Relaxed surfaces of Zn3Mn9O16 (P-4m2)

Miller indices refer to the conventional cell with roughly a = 5.7 Å, c = 9.3 Å. A slab's termination, or an adsorbate's site, needn't be the most stable one. Unless it was free, the lattice is the bulk crystal's, which may come from another functional.

A (001) slab with O added as an adsorbate (18 Mn, 33 O and 6 Zn atoms, net moment 8 μB), relaxed in r2SCAN with the first 41 atoms held:
57
Lattice="8.0342 0 0 0 8.1156 0 0 0 23.5913" pbc="T T F"
Mn 0.674 3.374 6.713
O 6.82 2.89 6.91
O 1.125 5.28 6.936
O 0.838 1.026 6.985
O 2.972 3.21 6.986
Mn 6.923 0.983 7.098
Mn 4.926 3.054 7.084
O 4.878 4.94 7.05
Mn 3.033 5.156 7.088
Mn 0.985 7.195 7.081
O 7.137 7.246 7.06
O 5.067 1.18 7.21
O 2.852 7.027 7.194
Zn 6.005 6.093 8.115
Zn 2.171 1.85 8.209
O 0.869 3.181 9.085
Mn 5.038 1.004 9.347
O 6.941 1.142 9.334
O 5.095 2.948 9.339
Mn 0.982 5.087 9.328
O 2.896 5.174 9.335
O 1.103 7.011 9.334
Mn 3.03 7.086 9.301
Mn 7 3.059 9.391
O 7.11 4.969 9.359
O 4.928 7.185 9.437
O 3.131 0.877 9.509
Zn 8.032 0.01 10.514
Zn 4.012 4.07 10.522
O 0.871 4.93 11.523
O 7.114 3.126 11.606
O 4.936 0.923 11.684
Mn 3.031 1.039 11.704
O 1.117 1.117 11.7
Mn 0.978 3.026 11.735
O 2.906 2.962 11.708
Mn 6.999 5.063 11.696
O 5.098 5.205 11.708
O 6.949 7.007 11.702
Mn 5.041 7.127 11.67
O 3.14 7.243 11.948
Zn 6.052 2.061 12.902
Zn 1.912 5.986 12.859
O 6.857 5.25 13.836
Mn 0.951 0.997 13.921
O 1.165 2.859 13.851
Mn 5.013 5.018 13.939
Mn 7.071 7.11 13.939
O 7.134 0.877 13.989
Mn 3.015 3.099 13.957
O 4.896 3.163 13.995
O 3.114 4.959 14.009
O 0.901 7.219 13.993
O 2.927 1.111 14.05
O 5.103 6.985 14.117
Mn 3.759 7.876 14.889
O 3.578 7.746 16.453

A (001) slab with OH added as an adsorbate (1 H, 18 Mn, 33 O and 6 Zn atoms, net moment 9 μB), relaxed in r2SCAN with the first 41 atoms held:
58
Lattice="8.0342 0 0 0 8.1156 0 0 0 23.5913" pbc="T T F"
Mn 0.674 3.374 6.713
O 6.82 2.89 6.91
O 1.125 5.28 6.936
O 0.838 1.026 6.985
O 2.972 3.21 6.986
Mn 6.923 0.983 7.098
Mn 4.926 3.054 7.084
O 4.878 4.94 7.05
Mn 3.033 5.156 7.088
Mn 0.985 7.195 7.081
O 7.137 7.246 7.06
O 5.067 1.18 7.21
O 2.852 7.027 7.194
Zn 6.005 6.093 8.115
Zn 2.171 1.85 8.209
O 0.869 3.181 9.085
Mn 5.038 1.004 9.347
O 6.941 1.142 9.334
O 5.095 2.948 9.339
Mn 0.982 5.087 9.328
O 2.896 5.174 9.335
O 1.103 7.011 9.334
Mn 3.03 7.086 9.301
Mn 7 3.059 9.391
O 7.11 4.969 9.359
O 4.928 7.185 9.437
O 3.131 0.877 9.509
Zn 8.032 0.01 10.514
Zn 4.012 4.07 10.522
O 0.871 4.93 11.523
O 7.114 3.126 11.606
O 4.936 0.923 11.684
Mn 3.031 1.039 11.704
O 1.117 1.117 11.7
Mn 0.978 3.026 11.735
O 2.906 2.962 11.708
Mn 6.999 5.063 11.696
O 5.098 5.205 11.708
O 6.949 7.007 11.702
Mn 5.041 7.127 11.67
O 3.14 7.243 11.948
Zn 1.839 5.906 12.794
Zn 6.041 2.035 12.944
O 6.953 5.253 13.839
Mn 1.007 1.074 13.941
O 1.173 2.943 13.851
Mn 3.034 3.131 13.942
Mn 5.097 5.061 13.931
Mn 7.118 7.121 13.943
O 7.192 0.887 13.988
O 2.925 1.172 13.96
O 4.915 3.208 13.98
O 3.155 5.089 14.022
O 5.175 6.985 13.977
O 1.052 7.248 14.026
Mn 3.31 7.396 14.358
O 3.279 7.346 16.135
H 2.621 6.699 16.425

A (001) slab (18 Mn, 32 O and 6 Zn atoms, net moment 10 μB), relaxed in r2SCAN with the first 41 atoms held:
56
Lattice="8.0342 0 0 0 8.1156 0 0 0 23.5913" pbc="T T F"
Mn 0.674 3.374 6.713
O 6.82 2.89 6.91
O 1.125 5.28 6.936
O 0.838 1.026 6.985
O 2.972 3.21 6.986
Mn 6.923 0.983 7.098
Mn 4.926 3.054 7.084
O 4.878 4.94 7.05
Mn 3.033 5.156 7.088
Mn 0.985 7.195 7.081
O 7.137 7.246 7.06
O 5.067 1.18 7.21
O 2.852 7.027 7.194
Zn 6.005 6.093 8.115
Zn 2.171 1.85 8.209
O 0.869 3.181 9.085
Mn 5.038 1.004 9.347
O 6.941 1.142 9.334
O 5.095 2.948 9.339
Mn 0.982 5.087 9.328
O 2.896 5.174 9.335
O 1.103 7.011 9.334
Mn 3.03 7.086 9.301
Mn 7 3.059 9.391
O 7.11 4.969 9.359
O 4.928 7.185 9.437
O 3.131 0.877 9.509
Zn 8.032 0.01 10.514
Zn 4.012 4.07 10.522
O 0.871 4.93 11.523
O 7.114 3.126 11.606
O 4.936 0.923 11.684
Mn 3.031 1.039 11.704
O 1.117 1.117 11.7
Mn 0.978 3.026 11.735
O 2.906 2.962 11.708
Mn 6.999 5.063 11.696
O 5.098 5.205 11.708
O 6.949 7.007 11.702
Mn 5.041 7.127 11.67
O 3.14 7.243 11.948
Zn 1.841 5.91 12.796
Zn 6.04 2.039 12.944
O 1.165 2.958 13.848
O 6.966 5.246 13.837
Mn 1.005 1.089 13.949
Mn 5.111 5.065 13.942
O 7.189 0.889 13.992
Mn 3.029 3.145 13.961
O 4.913 3.21 13.987
Mn 7.127 7.118 13.955
O 2.909 1.204 14.084
O 3.161 5.11 14.058
O 5.204 6.975 14.091
O 1.061 7.257 14.056
Mn 3.292 7.388 14.336

A (001) slab (18 Mn, 32 O and 6 Zn atoms, net moment 10 μB), relaxed in HSE06+D4 with the first 41 atoms held:
56
Lattice="8.0342 0 0 0 8.1156 0 0 0 23.5913" pbc="T T F"
Mn 0.674 3.374 6.713
O 6.82 2.89 6.91
O 1.125 5.28 6.936
O 0.838 1.026 6.985
O 2.972 3.21 6.986
Mn 6.923 0.983 7.098
Mn 4.926 3.054 7.084
O 4.878 4.94 7.05
Mn 3.033 5.156 7.088
Mn 0.985 7.195 7.081
O 7.137 7.246 7.06
O 5.067 1.18 7.21
O 2.852 7.027 7.194
Zn 6.005 6.093 8.115
Zn 2.171 1.85 8.209
O 0.869 3.181 9.085
Mn 5.038 1.004 9.347
O 6.941 1.142 9.334
O 5.095 2.948 9.339
Mn 0.982 5.087 9.328
O 2.896 5.174 9.335
O 1.103 7.011 9.334
Mn 3.03 7.086 9.301
Mn 7 3.059 9.391
O 7.11 4.969 9.359
O 4.928 7.185 9.437
O 3.131 0.877 9.509
Zn 8.032 0.01 10.514
Zn 4.012 4.07 10.522
O 0.871 4.93 11.523
O 7.114 3.126 11.606
O 4.936 0.923 11.684
Mn 3.031 1.039 11.704
O 1.117 1.117 11.7
Mn 0.978 3.026 11.735
O 2.906 2.962 11.708
Mn 6.999 5.063 11.696
O 5.098 5.205 11.708
O 6.949 7.007 11.702
Mn 5.041 7.127 11.67
O 3.14 7.243 11.948
Zn 1.843 5.914 12.797
Zn 6.037 2.036 12.943
O 6.964 5.246 13.839
O 1.162 2.957 13.851
Mn 7.121 7.109 13.948
O 7.178 0.876 14.003
Mn 0.985 1.092 13.972
Mn 3.023 3.14 13.953
O 4.899 3.204 13.992
Mn 5.109 5.051 13.953
O 2.887 1.215 14.091
O 3.164 5.091 14.057
O 5.212 6.954 14.096
O 1.042 7.262 14.06
Mn 3.305 7.402 14.346

A (001) slab with O added as an adsorbate (18 Mn, 33 O and 6 Zn atoms, net moment 8 μB), relaxed in HSE06+D4 with the first 41 atoms held:
57
Lattice="8.0342 0 0 0 8.1156 0 0 0 23.5913" pbc="T T F"
Mn 0.674 3.374 6.713
O 6.82 2.89 6.91
O 1.125 5.28 6.936
O 0.838 1.026 6.985
O 2.972 3.21 6.986
Mn 6.923 0.983 7.098
Mn 4.926 3.054 7.084
O 4.878 4.94 7.05
Mn 3.033 5.156 7.088
Mn 0.985 7.195 7.081
O 7.137 7.246 7.06
O 5.067 1.18 7.21
O 2.852 7.027 7.194
Zn 6.005 6.093 8.115
Zn 2.171 1.85 8.209
O 0.869 3.181 9.085
Mn 5.038 1.004 9.347
O 6.941 1.142 9.334
O 5.095 2.948 9.339
Mn 0.982 5.087 9.328
O 2.896 5.174 9.335
O 1.103 7.011 9.334
Mn 3.03 7.086 9.301
Mn 7 3.059 9.391
O 7.11 4.969 9.359
O 4.928 7.185 9.437
O 3.131 0.877 9.509
Zn 8.032 0.01 10.514
Zn 4.012 4.07 10.522
O 0.871 4.93 11.523
O 7.114 3.126 11.606
O 4.936 0.923 11.684
Mn 3.031 1.039 11.704
O 1.117 1.117 11.7
Mn 0.978 3.026 11.735
O 2.906 2.962 11.708
Mn 6.999 5.063 11.696
O 5.098 5.205 11.708
O 6.949 7.007 11.702
Mn 5.041 7.127 11.67
O 3.14 7.243 11.948
Zn 1.901 5.978 12.846
Zn 6.051 2.058 12.906
O 1.169 2.863 13.845
O 6.862 5.258 13.835
Mn 0.948 1.006 13.917
Mn 5.017 5.019 13.917
Mn 7.079 7.11 13.931
O 7.14 0.869 13.988
Mn 3.016 3.104 13.951
O 4.887 3.169 13.989
O 3.125 4.967 14.008
O 0.913 7.232 14.001
O 2.912 1.116 14.07
O 5.103 6.983 14.079
Mn 3.676 7.783 14.801
O 3.489 7.606 16.346

A (001) slab with OH added as an adsorbate (1 H, 18 Mn, 33 O and 6 Zn atoms, net moment 9 μB), relaxed in HSE06+D4 with the first 41 atoms held:
58
Lattice="8.0342 0 0 0 8.1156 0 0 0 23.5913" pbc="T T F"
Mn 0.674 3.374 6.713
O 6.82 2.89 6.91
O 1.125 5.28 6.936
O 0.838 1.026 6.985
O 2.972 3.21 6.986
Mn 6.923 0.983 7.098
Mn 4.926 3.054 7.084
O 4.878 4.94 7.05
Mn 3.033 5.156 7.088
Mn 0.985 7.195 7.081
O 7.137 7.246 7.06
O 5.067 1.18 7.21
O 2.852 7.027 7.194
Zn 6.005 6.093 8.115
Zn 2.171 1.85 8.209
O 0.869 3.181 9.085
Mn 5.038 1.004 9.347
O 6.941 1.142 9.334
O 5.095 2.948 9.339
Mn 0.982 5.087 9.328
O 2.896 5.174 9.335
O 1.103 7.011 9.334
Mn 3.03 7.086 9.301
Mn 7 3.059 9.391
O 7.11 4.969 9.359
O 4.928 7.185 9.437
O 3.131 0.877 9.509
Zn 8.032 0.01 10.514
Zn 4.012 4.07 10.522
O 0.871 4.93 11.523
O 7.114 3.126 11.606
O 4.936 0.923 11.684
Mn 3.031 1.039 11.704
O 1.117 1.117 11.7
Mn 0.978 3.026 11.735
O 2.906 2.962 11.708
Mn 6.999 5.063 11.696
O 5.098 5.205 11.708
O 6.949 7.007 11.702
Mn 5.041 7.127 11.67
O 3.14 7.243 11.948
Zn 1.842 5.903 12.796
Zn 6.038 2.037 12.941
O 1.166 2.939 13.847
O 6.945 5.26 13.843
Mn 0.989 1.074 13.932
Mn 3.022 3.124 13.938
Mn 5.09 5.046 13.942
Mn 7.114 7.119 13.928
O 7.181 0.874 13.989
O 2.897 1.181 13.974
O 4.895 3.199 13.989
O 3.155 5.067 14.024
O 5.166 6.965 13.981
O 1.034 7.258 14.006
Mn 3.332 7.432 14.334
O 3.288 7.363 16.099
H 2.799 6.58 16.373
